Relaxed structures from a DFT study of an O vacancy in a stack of amorphous Al2O3 between W(110) electrodes with 6.2 more O per nm²

They can include metastable forms and reference structures, such as a clean host or a free molecule. Learned potentials proposed many of the starting structures, and made any amorphous part.

A periodic cell (Al66O112W80), relaxed in r2SCAN:
258
Lattice="10.3903 0 0 -0.9665 10.9352 0 0.2203 -0.4904 27.9733" pbc="T T T"
W 0.169 5.742 0.001
W 5.21 6.979 0.032
W 5.047 9.626 0.01
W 3.157 2.249 0.126
W 0.53 2.866 0.073
W 5.668 4.197 0.073
W 2.665 7.667 0.067
W 6.546 8.021 2.141
W 8.959 10.091 2.129
W 6.284 10.745 2.145
W 4.614 0.504 2.198
W 1.969 1.191 2.229
W 9.659 1.904 2.179
W 7.041 2.558 2.212
W 4.351 3.257 2.24
W 1.692 3.955 2.197
W 9.422 4.637 2.172
W 6.778 5.284 2.194
W 1.455 6.675 2.196
W 9.211 7.36 2.164
W 3.876 8.712 2.247
W 1.222 9.408 2.167
W 4.114 5.973 2.253
W 0.725 0.173 4.412
W 8.468 0.859 4.426
W 0.24 5.637 4.436
W 7.982 6.317 4.419
W 0.001 8.38 4.414
W 7.738 9.061 4.384
W 5.084 9.741 4.42
W 5.797 1.548 4.456
W 3.145 2.22 4.465
W 0.488 2.912 4.454
W 8.211 3.604 4.45
W 5.572 4.272 4.482
W 2.911 4.954 4.478
W 5.326 6.994 4.453
W 2.653 7.693 4.453
W 2.414 10.428 4.461
W 9.211 7.348 6.618
W 6.532 8.031 6.613
W 8.946 10.114 6.637
W 6.277 10.792 6.621
W 4.604 0.524 6.719
W 1.93 1.187 6.737
W 9.64 1.894 6.664
W 7.008 2.593 6.704
W 4.332 3.266 6.741
W 1.665 3.939 6.715
W 9.43 4.628 6.722
W 4.114 5.966 6.737
W 1.463 6.639 6.673
W 3.848 8.72 6.677
W 1.221 9.426 6.676
W 6.78 5.298 6.751
W -0.007 8.299 8.725
W 7.808 9.102 8.712
W 3.1 2.21 8.823
W 5.371 7.181 8.824
W 2.672 7.722 8.832
W 5.246 9.761 8.79
W 8.396 0.974 8.888
W 5.706 1.591 8.916
W 0.389 2.834 8.937
W 7.974 6.438 8.879
W 0.674 0.198 8.978
W 8.157 3.627 9.008
W 2.829 4.953 9.025
W 0.191 5.765 8.956
W 2.413 10.342 9.045
W 5.535 4.196 9.062
O 1.963 3.271 10.219
O 9.311 9.422 10.16
O 6.738 0.463 10.253
O 9.839 4.091 10.317
O 9.978 1.301 10.437
O 6.654 6.432 10.401
O 2 -0.178 10.472
O 4.191 1.218 10.463
O 4.178 4.718 10.522
O 6.988 3.775 10.64
O 1.588 5.664 10.579
O 2.666 8.817 10.818
Al 4.384 8.316 10.967
Al 0.79 4.295 11.519
Al 1.216 9.52 11.741
Al 8.675 9.544 11.793
Al 6.845 -0.057 11.908
Al 4.214 5.277 12.147
O 8.545 -0.106 12.182
Al 4.052 1.083 12.227
Al 6.822 6.766 12.182
O 4.918 6.929 12.211
O 8.215 7.924 12.168
O 5.215 9.297 12.237
Al 9.724 1.438 12.253
Al 7.252 3.892 12.428
O 0.722 2.727 12.543
O 0.725 7.978 12.568
O -0.344 10.315 12.624
O 8.338 2.47 12.715
O 5.47 4.27 12.745
O 7.993 5.511 12.719
O 0.33 5.513 12.811
Al 9.436 6.733 12.838
O 2.279 10.521 12.847
O 5.722 0.846 12.991
O 3.56 2.523 13.202
O 2.891 5.338 13.333
Al 1.727 6.691 13.257
Al 4.995 8.228 13.689
Al 1.889 2.645 13.831
O 3.204 8.048 13.842
O 9.755 0.985 14.222
Al 5.011 3.331 14.197
O 6.428 7.24 14.164
Al 0.746 -0.093 14.309
Al 2.356 9.492 14.305
O 6.884 3.466 14.366
Al 8.343 2.078 14.51
O 9.263 7.432 14.537
Al 5.778 0.318 14.742
O 1.947 1.126 14.76
O 5.468 9.566 14.87
O 1.479 6.625 15.117
O 0.698 9.434 15.072
O 1.57 3.692 15.245
Al 2.584 5.179 15.319
O 4.852 1.875 15.38
O 4.263 4.471 15.399
Al 7.712 7.377 15.361
O 3.252 10.494 15.395
O 9.073 3.413 15.484
O 7.183 1.135 15.569
Al 0.233 7.776 15.607
Al 7.641 4.404 15.679
Al 3.299 0.976 15.895
Al 0.175 3.462 16.384
O 8.062 5.956 16.358
O 7.423 8.611 16.633
Al 5.73 9.115 16.555
Al 6.223 2.106 16.84
O 6.456 3.853 16.8
Al 4.732 4.278 17.129
O 2.835 5.335 17.205
O -0.481 7.797 17.246
O 4.484 8.064 17.16
O 0.188 4.969 17.297
O 2.741 0.745 17.475
O 0.078 2.142 17.458
O 4.653 2.561 17.748
O 5.286 10.305 17.841
Al 9.204 6.054 17.907
Al 3.732 6.745 18.047
Al 8.655 8.804 18.128
O 7.283 1.817 18.243
O 5.195 5.646 18.205
O 2.369 8.309 18.368
O 8.173 10.527 18.36
Al 1.515 5.198 18.578
Al 3.823 9.378 18.566
Al 10.099 1.092 18.706
Al 3.717 1.403 18.699
Al 7.489 0.18 18.847
O 8.183 4.769 18.791
O 8.056 7.407 19.08
Al 6.504 5.261 19.302
O 0.237 6.344 19.287
Al 0.958 8.014 19.385
Al 7.912 3.092 19.488
O 2.918 6.076 19.535
O 4.256 -0.073 19.615
O -0.251 9.251 19.626
O 6.181 3.571 19.848
O 0.96 3.983 19.794
O 1.009 1.022 19.892
O 4.559 8.339 19.88
O 8.861 1.609 20.005
O 3.389 2.544 20.004
O 7.196 -0.35 20.546
Al 1.693 2.544 20.474
Al -0.186 5.164 20.804
Al 3.35 7.267 20.76
O 6.514 6.07 20.896
Al 7.901 7.215 20.868
Al 0.009 10.469 20.931
Al 4.86 3.186 21.015
O 1.738 7.988 21.03
O 8.887 3.971 21.155
Al 5.51 9.036 21.279
Al 4.074 0.093 21.435
Al 8.422 0.631 21.466
O 9.433 6.696 21.533
O 3.954 4.58 21.764
O 9.849 -0.329 21.852
O 2.345 0.133 21.927
O 4.885 1.619 21.9
O 7.182 8.515 21.851
O 1.12 5.503 21.992
O 4.042 9.677 22.124
O 1.717 2.767 22.211
O 4.426 7.198 22.179
O 6.187 3.811 22.34
Al 5.415 5.585 22.368
Al 0.725 7.271 22.377
O 7.622 1.762 22.536
Al 7.927 3.537 22.533
Al 2.358 4.409 22.541
O -0.083 8.684 23.114
Al 8.502 9.169 23.153
Al 5.935 2.032 23.309
Al 1.547 1.364 23.458
Al 3.657 8.435 23.503
O 2.199 7.218 23.644
O 5.934 5.874 24.033
O 7.578 10.471 24.116
O 5.741 0.499 24.243
O 0.03 2.17 24.199
O 3.12 1.657 24.287
O 8.079 3.842 24.255
O 2.615 4.562 24.257
O 5.316 8.647 24.337
O 0.929 -0.075 24.407
O 8.176 7.826 24.354
O 2.565 9.667 24.372
O 5.324 3.146 24.617
O -0.088 5.351 24.65
Al 0.806 9.274 24.753
Al 5.966 10.268 24.848
Al 4.097 0.309 24.917
Al 1.588 6.064 24.938
Al 6.544 7.316 24.929
Al 3.59 3.271 25.018
Al 9.729 3.637 24.96
Al 9.764 0.592 25.119
Al 6.517 4.497 25.238
Al 9.241 6.734 25.438
O 0.466 7.608 25.507
O 7.642 5.886 25.825
O 8.66 1.617 26.144
O 2.786 3.044 26.549
O 5.115 4.903 26.509
O 8.762 10.224 26.519
O 6.875 -0.324 26.601
O 4.27 0.522 26.646
O 2.177 5.763 26.597
O 6.333 7.964 26.623
O 1.039 9.734 26.59
O 10.226 3.609 26.674
W 8.345 2.975 27.835
W 0.245 7.878 27.776
W 8.63 0.393 27.861
W 3.201 4.491 27.944
W 8.193 5.801 27.909
W 8.111 8.462 27.909
W 2.639 9.79 27.947
W 0.87 -0.207 27.955
W 5.94 1.04 27.96

A periodic cell (Al66O112W80), relaxed in HSE06:
258
Lattice="10.3903 0 0 -0.9665 10.9352 0 0.2203 -0.4904 27.9733" pbc="T T T"
W 0.173 5.724 0.001
W 5.215 6.982 0.043
W 5.049 9.621 0.019
W 3.16 2.247 0.134
W 0.527 2.862 0.09
W 5.677 4.203 0.083
W 2.665 7.655 0.074
W 6.548 8.023 2.145
W 8.962 10.091 2.131
W 6.286 10.744 2.148
W 4.619 0.505 2.199
W 1.976 1.191 2.231
W 9.661 1.908 2.181
W 7.049 2.562 2.214
W 4.351 3.258 2.24
W 1.695 3.957 2.202
W 9.427 4.642 2.177
W 6.781 5.283 2.195
W 1.455 6.675 2.196
W 9.212 7.359 2.168
W 3.877 8.711 2.248
W 1.226 9.409 2.168
W 4.115 5.973 2.251
W 0.726 0.174 4.406
W 8.473 0.86 4.427
W 8.21 3.608 4.449
W 0.242 5.639 4.435
W 7.985 6.319 4.419
W 0.002 8.381 4.413
W 7.738 9.063 4.384
W 5.086 9.743 4.415
W 5.799 1.551 4.454
W 3.149 2.221 4.458
W 0.49 2.914 4.452
W 5.575 4.274 4.48
W 2.913 4.955 4.476
W 5.328 6.994 4.453
W 2.655 7.696 4.451
W 2.415 10.43 4.459
W 9.218 7.352 6.614
W 6.535 8.035 6.606
W 8.949 10.115 6.63
W 6.278 10.792 6.616
W 4.607 0.526 6.708
W 1.935 1.19 6.732
W 9.64 1.897 6.657
W 7.009 2.596 6.697
W 4.333 3.27 6.736
W 1.667 3.944 6.702
W 9.431 4.632 6.722
W 6.784 5.303 6.75
W 4.116 5.971 6.731
W 1.468 6.641 6.667
W 3.847 8.725 6.671
W 1.224 9.429 6.665
W -0.004 8.306 8.712
W 7.82 9.098 8.698
W 3.1 2.213 8.805
W 5.375 7.192 8.808
W 2.68 7.739 8.815
W 5.256 9.763 8.78
W 8.393 0.984 8.878
W 5.704 1.582 8.895
W 0.395 2.841 8.928
W 0.2 5.768 8.94
W 7.969 6.459 8.876
W 0.675 0.203 8.964
W 8.155 3.611 9.002
W 2.829 4.939 9.023
W 2.417 10.349 9.044
W 5.535 4.19 9.062
O 9.32 9.435 10.132
O 6.732 0.454 10.225
O 1.97 3.286 10.189
O 9.835 4.1 10.287
O 1.996 -0.176 10.447
O 4.185 1.202 10.433
O 9.987 1.318 10.41
O 6.655 6.446 10.38
O 4.179 4.723 10.512
O 6.99 3.809 10.623
O 1.582 5.659 10.555
O 2.679 8.846 10.785
Al 4.39 8.315 10.958
Al 0.78 4.311 11.501
Al 1.214 9.522 11.713
Al 8.669 9.561 11.759
Al 6.842 -0.063 11.881
Al 4.214 5.28 12.139
O 8.543 -0.088 12.151
Al 4.048 1.083 12.206
Al 9.717 1.456 12.231
Al 6.822 6.788 12.162
O 4.925 6.929 12.205
O 8.22 7.94 12.152
O 5.225 9.291 12.232
Al 7.244 3.911 12.415
O 0.724 2.747 12.523
O 0.747 7.994 12.568
O -0.349 10.318 12.596
O 8.335 2.49 12.7
O 5.461 4.263 12.739
O 7.983 5.53 12.702
O 0.324 5.532 12.789
Al 9.428 6.745 12.827
O 2.266 10.529 12.821
O 5.716 0.837 12.966
O 3.557 2.518 13.191
O 2.888 5.342 13.325
Al 1.725 6.695 13.255
Al 4.998 8.234 13.687
Al 1.884 2.657 13.819
O 3.209 8.052 13.832
O 9.756 0.997 14.184
Al 5.007 3.333 14.195
O 6.431 7.255 14.16
Al 0.749 -0.083 14.273
Al 2.342 9.492 14.27
O 6.885 3.481 14.356
Al 8.341 2.086 14.489
O 9.257 7.437 14.526
Al 5.772 0.319 14.723
O 1.939 1.137 14.75
O 5.459 9.567 14.879
O 1.474 6.631 15.108
O 0.688 9.443 15.05
O 1.556 3.698 15.239
Al 2.571 5.181 15.323
O 4.851 1.874 15.372
O 4.247 4.466 15.401
Al 7.711 7.378 15.358
O 3.24 10.499 15.353
O 7.177 1.142 15.543
O 9.069 3.404 15.485
Al 0.225 7.786 15.592
Al 7.644 4.401 15.678
Al 3.296 0.972 15.877
O 8.065 5.953 16.349
Al 0.169 3.458 16.391
O 7.413 8.605 16.634
Al 5.723 9.117 16.563
Al 6.225 2.105 16.827
O 6.452 3.852 16.788
Al 4.733 4.273 17.125
O 2.823 5.35 17.206
O -0.49 7.798 17.23
O 4.484 8.069 17.187
O 0.181 4.96 17.311
O 2.765 0.747 17.465
O 0.075 2.139 17.464
O 4.66 2.562 17.744
Al 9.2 6.056 17.911
O 5.294 10.302 17.854
Al 3.726 6.744 18.058
Al 8.65 8.798 18.117
O 7.283 1.816 18.232
O 5.188 5.635 18.208
O 2.379 8.305 18.398
O 8.177 10.521 18.364
Al 1.512 5.202 18.585
Al 3.835 9.371 18.586
Al 10.095 1.09 18.709
Al 3.73 1.4 18.696
O 8.167 4.769 18.793
Al 7.496 0.187 18.857
O 8.069 7.406 19.081
Al 6.492 5.251 19.313
O 0.238 6.346 19.29
Al 0.966 8.012 19.411
Al 7.903 3.09 19.486
O 2.921 6.073 19.545
O 4.263 -0.074 19.62
O -0.233 9.256 19.639
O 0.972 3.988 19.809
O 0.995 1.032 19.903
O 6.178 3.563 19.858
O 4.567 8.334 19.9
O 8.839 1.595 19.998
O 3.395 2.529 20.011
Al 1.7 2.543 20.486
O 7.198 -0.356 20.553
Al -0.183 5.16 20.814
Al 3.353 7.265 20.77
O 6.512 6.068 20.9
Al 7.903 7.21 20.869
Al 0.005 10.477 20.936
Al 4.86 3.179 21.031
O 1.74 7.974 21.052
O 8.886 3.963 21.154
Al 5.514 9.034 21.291
Al 4.075 0.091 21.439
Al 8.419 0.623 21.472
O 9.434 6.69 21.534
O 3.953 4.57 21.778
O 9.847 -0.333 21.862
O 2.346 0.13 21.924
O 4.888 1.613 21.914
O 7.184 8.509 21.855
O 1.113 5.495 22.013
O 4.042 9.672 22.133
O 1.719 2.76 22.226
O 4.419 7.188 22.195
O 6.186 3.807 22.347
Al 5.413 5.579 22.384
Al 0.725 7.264 22.395
O 7.621 1.757 22.54
Al 7.925 3.532 22.535
Al 2.357 4.404 22.556
O -0.087 8.672 23.136
Al 8.501 9.161 23.17
Al 5.936 2.027 23.323
Al 1.549 1.364 23.483
Al 3.658 8.432 23.515
O 2.193 7.217 23.666
O 5.933 5.864 24.05
O 7.586 10.463 24.138
O 0.036 2.161 24.228
O 5.746 0.495 24.261
O 3.127 1.652 24.302
O 8.081 3.835 24.256
O 2.616 4.557 24.27
O 0.938 -0.084 24.426
O 8.174 7.816 24.368
O 5.318 8.643 24.35
O 2.567 9.663 24.391
O 5.327 3.143 24.627
O -0.092 5.339 24.675
Al 0.809 9.258 24.765
Al 4.102 0.305 24.933
Al 6.546 7.306 24.945
Al 5.971 10.261 24.866
Al 3.597 3.269 25.031
Al 9.718 3.625 24.984
Al 1.581 6.056 24.955
Al 9.776 0.584 25.146
Al 6.521 4.485 25.265
Al 9.238 6.724 25.459
O 0.465 7.594 25.527
O 7.631 5.886 25.838
O 8.663 1.608 26.163
O 5.089 4.897 26.54
O 8.756 10.214 26.547
O 6.877 -0.325 26.621
O 2.8 3.041 26.56
O 2.175 5.756 26.615
O 6.331 7.964 26.64
O 1.025 9.697 26.621
O 4.273 0.515 26.666
O 10.232 3.595 26.694
W 8.351 2.967 27.84
W 0.247 7.878 27.778
W 8.625 0.394 27.866
W 3.206 4.488 27.943
W 8.194 5.81 27.916
W 8.111 8.46 27.911
W 0.863 -0.215 27.969
W 5.935 1.033 27.968
W 2.634 9.788 27.957

A periodic cell (Al66O112W80, net moment 1 μB), relaxed in HSE06:
258
Lattice="10.3903 0 0 -0.9665 10.9352 0 0.2203 -0.4904 27.9733" pbc="T T T"
W 0.645 0.264 0.004
W 0.174 5.719 0.007
W 5.214 6.973 0.047
W 5.05 9.613 0.022
W 3.16 2.24 0.134
W 0.529 2.859 0.089
W 5.678 4.188 0.089
W 2.667 7.641 0.08
W 8.963 10.082 2.138
W 4.618 0.497 2.204
W 1.975 1.186 2.236
W 9.661 1.902 2.187
W 7.048 2.552 2.22
W 4.35 3.25 2.242
W 1.693 3.951 2.203
W 9.427 4.637 2.181
W 6.781 5.277 2.2
W 1.455 6.67 2.201
W 9.213 7.352 2.176
W 6.55 8.015 2.153
W 1.227 9.402 2.176
W 6.284 10.736 2.156
W 4.116 5.966 2.258
W 3.877 8.704 2.256
W 0.727 0.169 4.415
W 8.476 0.854 4.432
W 0.24 5.637 4.441
W 7.985 6.316 4.429
W 0.001 8.378 4.424
W 7.739 9.059 4.395
W 5.085 9.738 4.425
W 5.799 1.544 4.46
W 3.149 2.214 4.463
W 0.491 2.91 4.455
W 8.21 3.604 4.455
W 5.576 4.27 4.485
W 2.913 4.953 4.479
W 5.328 6.991 4.465
W 2.652 7.693 4.46
W 2.413 10.425 4.467
W 9.216 7.357 6.63
W 6.536 8.033 6.619
W 8.951 10.116 6.649
W 6.283 10.792 6.622
W 4.606 0.524 6.719
W 1.936 1.186 6.739
W 9.645 1.896 6.664
W 7.013 2.592 6.698
W 4.334 3.265 6.735
W 1.668 3.942 6.698
W 9.428 4.633 6.728
W 4.112 5.973 6.738
W 1.465 6.644 6.677
W 3.841 8.727 6.685
W 1.221 9.427 6.683
W 6.784 5.302 6.763
W -0.011 8.318 8.745
W 7.829 9.109 8.723
W 3.101 2.211 8.81
W 5.371 7.202 8.819
W 2.664 7.753 8.841
W 5.261 9.766 8.777
W 8.397 1.003 8.889
W 5.706 1.577 8.905
W 0.402 2.843 8.939
W 0.195 5.768 8.935
W 7.966 6.484 8.903
W 0.69 0.205 9.002
W 8.158 3.617 9.003
W 5.532 4.178 9.044
W 2.822 4.925 9.007
W 2.396 10.349 9.088
O 6.742 0.44 10.226
O 1.988 3.306 10.18
O 9.305 9.466 10.169
O 9.846 4.129 10.277
O 4.186 1.19 10.427
O 9.992 1.347 10.41
O 6.667 6.517 10.396
O 1.99 -0.168 10.516
O 4.195 4.773 10.477
O 1.589 5.677 10.516
O 6.988 3.865 10.595
O 2.683 8.887 10.808
Al 4.39 8.342 10.976
Al 0.793 4.34 11.512
Al 1.232 9.58 11.838
Al 6.881 -0.035 11.899
Al 8.746 9.602 11.854
Al 4.218 5.316 12.114
O 8.582 -0.052 12.158
Al 4.061 1.102 12.215
Al 6.833 6.851 12.193
O 4.916 6.963 12.192
O 8.243 7.98 12.16
O 5.271 9.31 12.217
Al 9.733 1.506 12.273
Al 7.24 3.961 12.41
O 0.739 2.776 12.487
O 0.725 7.987 12.514
O 8.308 2.537 12.673
O 5.453 4.277 12.696
O 7.991 5.567 12.66
O 0.337 5.551 12.774
Al 9.448 6.768 12.814
O -0.315 10.344 12.752
O 5.734 0.861 12.948
O 2.354 10.547 12.893
O 3.527 2.544 13.142
O 2.895 5.396 13.28
Al 1.731 6.742 13.257
Al 5.001 8.27 13.686
Al 1.859 2.602 13.816
O 3.223 8.11 13.854
O 6.447 7.289 14.111
O 9.79 1.161 14.151
Al 4.989 3.357 14.155
O 6.862 3.546 14.355
Al 2.415 9.561 14.397
Al 8.326 2.158 14.481
O 9.277 7.399 14.523
Al 0.646 -0.09 14.55
Al 5.757 0.356 14.713
O 1.976 1.133 14.815
O 5.427 9.599 14.873
O 1.491 6.625 15.092
O 0.799 9.379 15.075
O 1.526 3.725 15.171
O 4.839 1.904 15.275
Al 2.556 5.181 15.273
Al 7.719 7.377 15.332
O 4.216 4.469 15.36
O 7.166 1.167 15.497
O 9.008 3.457 15.524
Al 0.244 7.779 15.591
O 3.265 10.564 15.553
Al 7.561 4.409 15.746
Al 3.297 1.074 15.997
Al 0.152 3.529 16.344
O 7.985 5.97 16.369
O 7.41 8.613 16.577
Al 5.749 9.181 16.573
Al 6.199 2.065 16.797
O 6.33 3.818 16.805
Al 4.619 4.254 17.105
O 2.827 5.312 17.189
O -0.498 7.762 17.204
O 4.537 8.09 17.202
O 0.166 5.014 17.29
O 0.2 2.216 17.393
O 2.454 0.717 17.543
O 4.465 2.364 17.581
Al 9.181 6.089 17.923
O 5.432 10.309 17.927
Al 0.554 0.694 18.021
Al 3.721 6.758 18.046
Al 8.633 8.815 17.983
O 7.297 1.845 18.142
O 5.146 5.602 18.193
O 8.388 10.559 18.28
O 2.449 8.288 18.405
Al 1.489 5.216 18.572
Al 3.954 9.35 18.604
Al 3.599 1.324 18.743
O 8.144 4.765 18.79
Al 7.765 0.308 18.894
O 8.097 7.449 19.05
Al 6.456 5.211 19.292
O 0.247 6.373 19.294
Al 7.888 3.041 19.418
Al 1.023 8.018 19.426
O 2.918 6.06 19.531
O 4.22 -0.117 19.604
O -0.108 9.305 19.623
O 1.019 1.036 19.771
O 6.123 3.525 19.804
O 0.952 4.027 19.805
O 4.604 8.292 19.926
O 3.355 2.531 19.986
O 8.626 1.583 20.084
Al 1.623 2.55 20.431
O 6.272 10.52 20.554
Al -0.189 5.172 20.822
Al 3.376 7.227 20.771
Al 7.904 7.206 20.829
O 6.505 6.053 20.871
Al -0.041 10.549 20.867
Al 4.841 3.148 21.008
O 1.781 7.955 21.075
O 8.911 3.991 21.212
Al 5.548 9.044 21.278
Al 4.05 0.053 21.441
Al 8.379 0.617 21.509
O 9.44 6.72 21.519
O 3.944 4.534 21.777
O 9.848 -0.325 21.877
O 2.307 0.138 21.914
O 4.865 1.584 21.903
O 7.193 8.468 21.878
O 1.107 5.495 22.032
O 4.046 9.649 22.131
O 1.677 2.738 22.187
O 4.396 7.134 22.224
O 6.183 3.779 22.327
Al 5.415 5.551 22.368
Al 0.727 7.263 22.385
Al 7.925 3.494 22.535
Al 2.337 4.373 22.531
O 7.606 1.722 22.644
O -0.093 8.636 23.177
Al 8.502 9.136 23.154
Al 5.916 2.007 23.316
Al 1.535 1.323 23.437
Al 3.652 8.403 23.503
O 2.178 7.213 23.699
O 5.942 5.844 24.044
O 0.031 2.138 24.229
O 7.583 10.43 24.153
O 5.723 0.479 24.272
O 3.105 1.63 24.289
O 8.07 3.827 24.268
O 2.59 4.527 24.256
O 0.94 -0.102 24.441
O 8.164 7.797 24.38
O 5.306 8.625 24.363
O 2.559 9.644 24.392
O 5.305 3.134 24.623
O -0.098 5.323 24.687
Al 0.803 9.23 24.755
Al 4.081 0.287 24.93
Al 1.58 6.027 24.945
Al 6.532 7.297 24.935
Al 5.958 10.25 24.857
Al 3.568 3.239 25.007
Al 9.714 3.607 24.972
Al 9.771 0.564 25.131
Al 6.514 4.474 25.235
Al 9.228 6.703 25.431
O 0.443 7.579 25.565
O 7.637 5.859 25.858
O 8.668 1.587 26.178
O 6.874 -0.341 26.622
O 2.797 3.03 26.56
O 5.108 4.89 26.551
O 2.173 5.745 26.617
O 6.329 7.94 26.65
O 1.024 9.672 26.639
O 8.761 10.201 26.565
O 4.261 0.501 26.67
O 10.207 3.589 26.701
W 8.35 2.945 27.846
W 0.242 7.869 27.766
W 8.621 0.377 27.871
W 3.211 4.477 27.941
W 8.201 5.797 27.913
W 8.106 8.443 27.922
W 5.933 1.02 27.966
W 2.637 9.779 27.967
